Relaxed point defects in V3B4 (Immm)

Each is one defect in a periodic cell, named by the atoms that it adds and removes. Nearby atoms may have rearranged, and its site needn't be the most stable one. Unless it was free, the lattice is the bulk crystal's, which may come from another functional.

Cu in place of one V atom (B52CuV38), relaxed in r2SCAN:
91
Lattice="7.4211 -1.5124 6.5766 7.4211 -1.5124 -6.5766 1.4842 7.5618 -6.5766" pbc="T T T"
B 8.904 4.523 -11.36
V 7.426 6.053 -10.676
V 5.937 4.538 -9.043
V 8.9 4.529 -9.034
V 11.886 4.529 -9.034
B 7.426 3.028 -8.377
B 10.394 3.023 -8.379
B 4.453 6.05 -8.371
B 7.425 6.051 -8.375
B 5.94 3.026 -7.44
B 8.91 3.029 -7.442
B 11.877 3.03 -7.442
B 5.942 6.052 -7.438
V 7.42 1.515 -6.577
V 10.394 1.514 -6.576
V 4.46 4.538 -6.577
V 7.429 4.535 -6.58
V 10.393 4.54 -6.572
V 13.36 4.539 -6.575
B 5.943 0 -5.712
B 8.908 0.004 -5.706
B 5.94 3.026 -5.714
B 8.909 3.021 -5.715
B 11.88 3.027 -5.715
B 14.85 3.029 -5.712
B 2.971 6.049 -5.705
B 5.937 6.053 -5.712
B 7.421 0.019 -4.783
B 10.397 0.017 -4.783
B 4.455 3.028 -4.78
B 7.425 3.025 -4.78
B 10.394 3.026 -4.782
B 13.364 3.028 -4.78
B 4.459 6.033 -4.783
B 7.422 6.049 -4.779
Cu 8.907 -1.511 -4.097
V 5.936 1.519 -4.114
V 8.909 1.51 -4.103
V 11.881 1.517 -4.114
V 14.841 1.511 -4.114
V 2.971 4.542 -4.103
V 5.943 4.534 -4.114
V 8.91 4.535 -4.109
V 11.879 4.54 -4.11
V 4.45 0.002 -2.461
V 7.414 0.011 -2.457
V 10.401 0.012 -2.457
V 13.364 0.002 -2.466
V 1.486 3.025 -2.467
V 4.458 3.024 -2.466
V 7.421 3.029 -2.466
V 10.393 3.027 -2.467
V 7.429 6.05 -2.461
B 8.908 -1.511 -1.777
B 11.875 -1.511 -1.798
B 2.969 1.515 -1.796
B 5.941 1.512 -1.799
B 8.907 1.517 -1.802
B 11.875 1.513 -1.8
B 5.939 4.54 -1.799
B 8.91 4.537 -1.796
B 7.428 -1.512 -0.863
B 10.388 -1.51 -0.863
B 13.359 -1.511 -0.861
B 1.487 1.509 -0.855
B 4.456 1.516 -0.861
B 7.424 1.51 -0.866
B 10.391 1.511 -0.866
B 7.423 4.536 -0.861
B 10.392 4.544 -0.855
V 2.977 0.001 -0.012
V 5.94 0.001 0.001
V 8.907 0 0.005
V 11.872 0.005 -0.004
V 5.94 3.026 -0.002
V 8.906 3.026 0
B 7.423 -1.512 0.865
B 10.394 -1.509 0.865
B 4.451 1.511 0.865
B 7.421 1.513 0.862
B 10.392 1.52 0.862
B 8.908 -1.511 1.8
B 11.879 -1.509 1.798
B 5.936 1.512 1.797
B 8.906 1.514 1.795
V 4.452 0 2.477
V 7.422 0 2.467
V 10.39 0.005 2.467
V 8.908 -1.511 4.118
B 7.426 0.003 4.782
V 7.418 -1.511 6.565

Cu in place of one B atom (B51CuV39), relaxed in r2SCAN:
91
Lattice="7.4211 -1.5124 6.5766 7.4211 -1.5124 -6.5766 1.4842 7.5618 -6.5766" pbc="T T T"
B 8.906 4.534 -11.369
V 7.427 6.05 -10.693
V 8.822 4.478 -9.082
V 11.963 4.478 -9.082
V 5.926 4.538 -9.039
B 7.412 3.013 -8.362
B 10.393 3.054 -8.375
B 4.449 6.05 -8.374
B 7.397 6.052 -8.381
B 5.94 3.026 -7.431
B 8.907 3.029 -7.435
B 11.88 3.028 -7.435
B 5.924 6.05 -7.439
B 8.798 6.052 -7.389
V 7.423 1.515 -6.575
V 10.394 1.524 -6.579
V 4.456 4.537 -6.575
V 7.408 4.535 -6.568
V 13.376 4.533 -6.57
V 10.393 4.498 -6.514
B 5.938 0.004 -5.716
B 8.908 0.014 -5.729
B 5.94 3.026 -5.708
B 8.907 3.024 -5.709
B 11.879 3.025 -5.709
B 14.846 3.019 -5.716
B 2.971 6.038 -5.729
B 5.942 6.048 -5.716
B 7.421 0.005 -4.792
B 10.394 0.006 -4.792
B 4.454 3.03 -4.773
B 7.425 3.023 -4.773
B 10.393 3.019 -4.77
B 13.361 3.026 -4.777
B 4.458 6.048 -4.792
B 7.421 6.05 -4.764
V 8.908 -1.511 -4.214
V 5.936 1.517 -4.106
V 8.906 1.505 -4.109
V 11.882 1.513 -4.106
V 14.839 1.515 -4.106
V 2.973 4.548 -4.109
V 5.943 4.535 -4.106
V 8.907 4.531 -4.102
V 11.879 4.535 -4.102
V 4.437 0.007 -2.46
V 13.375 0.002 -2.463
V 7.337 0.062 -2.506
V 10.479 0.062 -2.505
V 1.488 3.027 -2.461
V 4.452 3.029 -2.461
V 7.428 3.023 -2.461
V 10.391 3.026 -2.461
V 7.442 6.046 -2.46
Cu 8.908 -1.511 -1.846
B 11.903 -1.512 -1.804
B 2.968 1.521 -1.797
B 5.924 1.531 -1.786
B 8.908 1.486 -1.798
B 11.888 1.527 -1.786
B 5.956 4.521 -1.786
B 8.911 4.531 -1.797
B 13.377 -1.51 -0.863
B 1.489 1.52 -0.868
B 4.447 1.522 -0.86
B 7.42 1.512 -0.859
B 10.394 1.511 -0.859
B 7.433 4.53 -0.86
B 10.391 4.533 -0.868
B 10.503 -1.512 -0.813
V 2.973 0.004 -0.01
V 5.924 0.007 0.007
V 11.892 0.005 0.008
V 5.94 3.026 0.005
V 8.907 3.016 -0.002
V 8.907 0.043 0.063
B 7.414 -1.511 0.877
B 10.403 -1.511 0.877
B 4.455 1.521 0.861
B 7.422 1.515 0.867
B 10.394 1.517 0.868
B 8.908 -1.511 1.798
B 11.879 -1.51 1.812
B 5.939 1.515 1.8
B 8.907 1.521 1.807
V 4.452 0.002 2.46
V 7.421 0.006 2.475
V 10.394 0.009 2.475
V 8.908 -1.511 4.112
B 7.43 0.003 4.779
V 7.422 -1.513 6.567
